Relaxed point defects in GeTi2Al5 (Cmmm)

Each is one defect in a periodic cell, named by the atoms that it adds and removes. Nearby atoms may have rearranged, and its site needn't be the most stable one. Unless it was free, the lattice is the bulk crystal's, which may come from another functional.

One Ti vacancy (Al40Ge8Ti15), relaxed in r2SCAN:
63
Lattice="0 10.7231 0 -8.6557 -5.3615 5.3627 -17.3114 0 21.4506" pbc="T T T"
Al -2.155 4.018 1.351
Al -2.155 6.705 1.351
Al -4.272 0 2.681
Ti -4.311 2.676 2.681
Al -4.321 5.362 2.681
Ti -4.311 8.047 2.681
Ge -8.656 0 5.37
Ge -4.328 2.681 5.363
Ge -8.656 5.362 5.422
Ti -4.343 5.362 5.374
Ge -4.328 8.042 5.363
Al -6.501 1.343 6.714
Al -6.502 4.011 6.69
Al -6.502 6.712 6.69
Al -6.501 9.38 6.714
Ti -8.656 0 8.044
Al -8.656 2.797 8.044
Al -8.656 7.926 8.044
Al -10.81 -1.343 9.374
Al -10.81 1.343 9.374
Al -10.809 4.011 9.398
Al -10.809 6.712 9.398
Ge -8.656 0 10.718
Ti -12.969 5.362 10.714
Ge -8.656 5.362 10.666
Al -10.823 1.341 12.075
Al -10.819 4.024 12.083
Al -10.819 6.699 12.083
Al -10.823 9.382 12.075
Ti -13 -2.676 13.407
Al -13.039 0 13.407
Ti -13 2.676 13.407
Al -12.991 5.362 13.407
Al -15.157 -4.018 14.737
Al -15.157 4.018 14.737
Al -15.158 -1.351 14.76
Al -15.158 1.351 14.76
Ti -17.311 -2.66 16.091
Ti -12.998 0 16.077
Ti -17.311 2.66 16.091
Ge -12.984 2.681 16.088
Ge -12.984 8.042 16.088
Al -15.148 1.337 17.445
Al -15.144 4.02 17.437
Al -15.144 6.703 17.437
Al -15.148 9.386 17.445
Al -17.311 -2.675 18.769
Ti -17.311 0 18.769
Al -17.311 2.675 18.769
Ti -17.311 5.362 18.769
Al -19.478 -4.02 20.101
Al -19.475 -1.337 20.093
Al -19.475 1.337 20.093
Al -19.478 4.02 20.101
Ti -17.311 2.66 21.447
Ti -17.311 8.063 21.447
Ti -21.624 0 21.462
Al -19.465 1.351 22.778
Al -19.465 9.372 22.778
Al -23.803 -4.024 25.456
Al -23.8 -1.341 25.464
Al -23.8 1.341 25.464
Al -23.803 4.024 25.456

One Al vacancy (Al39Ge8Ti16), relaxed in r2SCAN:
63
Lattice="0 10.7231 0 -8.6557 -5.3615 5.3627 -17.3114 0 21.4506" pbc="T T T"
Al -2.161 1.338 1.344
Al -2.164 6.706 1.35
Al -2.151 9.39 1.35
Al -4.326 -0.005 2.683
Ti -4.328 2.682 2.685
Ti -4.326 8.043 2.694
Al -6.498 -1.351 4.031
Al -6.485 4.032 4.031
Al -6.492 6.702 4.089
Ge -8.641 0.017 5.366
Ge -4.342 2.664 5.366
Ge -8.498 5.425 5.421
Ge -4.485 7.979 5.421
Ti -4.327 10.709 5.362
Al -6.492 1.34 6.711
Al -6.484 4.141 6.722
Al -6.499 9.263 6.722
Ti -8.654 -0.009 8.045
Al -8.647 2.679 8.042
Al -8.631 8.024 8.021
Ti -8.692 5.344 8.073
Al -10.82 -4.031 9.375
Al -10.806 -1.351 9.363
Al -10.834 1.337 9.382
Al -10.842 4.006 9.39
Ti -12.942 -0.036 10.702
Ge -8.656 0.004 10.725
Ti -8.655 2.687 10.723
Ti -8.653 8.044 10.714
Al -10.819 -1.341 12.063
Al -10.823 1.343 12.069
Al -10.833 4.014 12.076
Al -10.82 6.698 12.076
Ti -12.985 -2.672 13.408
Al -13.008 0.019 13.384
Ti -12.947 2.699 13.436
Al -12.992 5.364 13.404
Al -15.147 1.34 14.571
Al -15.147 -4.021 14.738
Al -15.151 -1.323 14.729
Al -15.144 4.003 14.729
Ge -17.297 0.005 16.097
Ti -12.986 -0.002 16.077
Ge -12.998 2.675 16.097
Ti -12.984 5.355 16.085
Ge -12.983 8.038 16.088
Al -15.147 1.34 17.421
Al -15.147 4.02 17.44
Al -15.147 6.702 17.437
Al -15.148 9.384 17.44
Al -17.313 -2.676 18.771
Ti -17.313 0 18.782
Al -17.305 2.678 18.762
Ti -17.311 5.36 18.773
Al -19.475 -4.011 20.1
Al -19.453 -1.325 20.116
Al -19.461 1.343 20.108
Al -19.489 4.032 20.088
Ti -17.352 2.717 21.427
Ti -17.312 8.057 21.45
Al -19.476 4.022 22.788
Al -21.646 5.364 24.124
Al -23.803 1.34 25.466

One Ge vacancy (Al40Ge7Ti16), relaxed in r2SCAN:
63
Lattice="0 10.7231 0 -8.6557 -5.3615 5.3627 -17.3114 0 21.4506" pbc="T T T"
Ti 0 2.789 0
Ge 0 5.362 0
Ti 0 7.934 0
Al -2.086 1.327 1.334
Al -2.086 9.396 1.334
Al -2.17 4.021 1.355
Al -2.17 6.702 1.355
Ti -4.328 -2.681 2.681
Al -4.297 0 2.673
Ti -4.328 2.681 2.681
Ge -4.362 2.692 5.363
Ti -4.356 5.362 5.363
Ge -4.362 8.031 5.363
Al -6.486 1.34 6.718
Al -6.57 4.034 6.696
Al -6.57 6.689 6.696
Al -6.486 9.383 6.718
Al -8.656 -2.704 8.019
Al -8.656 2.704 8.019
Ti -8.656 0 8.059
Ti -8.656 5.362 8.149
Al -10.827 -4.014 9.375
Al -10.832 -1.339 9.378
Al -10.832 1.339 9.378
Al -10.827 4.014 9.375
Ge -8.656 0 10.725
Ti -8.656 2.667 10.725
Ti -12.982 5.362 10.725
Ge -8.656 5.362 10.725
Ti -8.656 8.056 10.725
Al -10.832 -1.339 12.073
Al -10.832 1.339 12.073
Al -10.827 4.014 12.075
Al -10.827 6.709 12.075
Ti -12.984 -2.681 13.407
Al -13.014 0 13.398
Ti -12.984 2.681 13.407
Al -12.953 5.362 13.415
Al -15.14 -1.347 14.738
Al -15.14 1.347 14.738
Al -15.135 4.023 14.74
Al -15.135 6.7 14.74
Ti -12.985 0 16.088
Al -15.14 1.347 17.438
Al -15.135 4.023 17.436
Al -15.135 6.7 17.436
Al -15.14 9.376 17.438
Ti -17.311 0 18.665
Al -17.311 2.657 18.794
Ti -17.311 5.362 18.754
Al -17.311 8.066 18.794
Al -19.481 -4.021 20.095
Al -19.397 -1.327 20.117
Al -19.397 1.327 20.117
Al -19.481 4.021 20.095
Ge -21.605 -2.67 21.451
Ti -21.611 0 21.451
Ge -21.605 2.67 21.451
Al -21.67 5.362 24.141
Al -23.881 -4.034 25.48
Al -23.797 -1.34 25.458
Al -23.797 1.34 25.458
Al -23.881 4.034 25.48
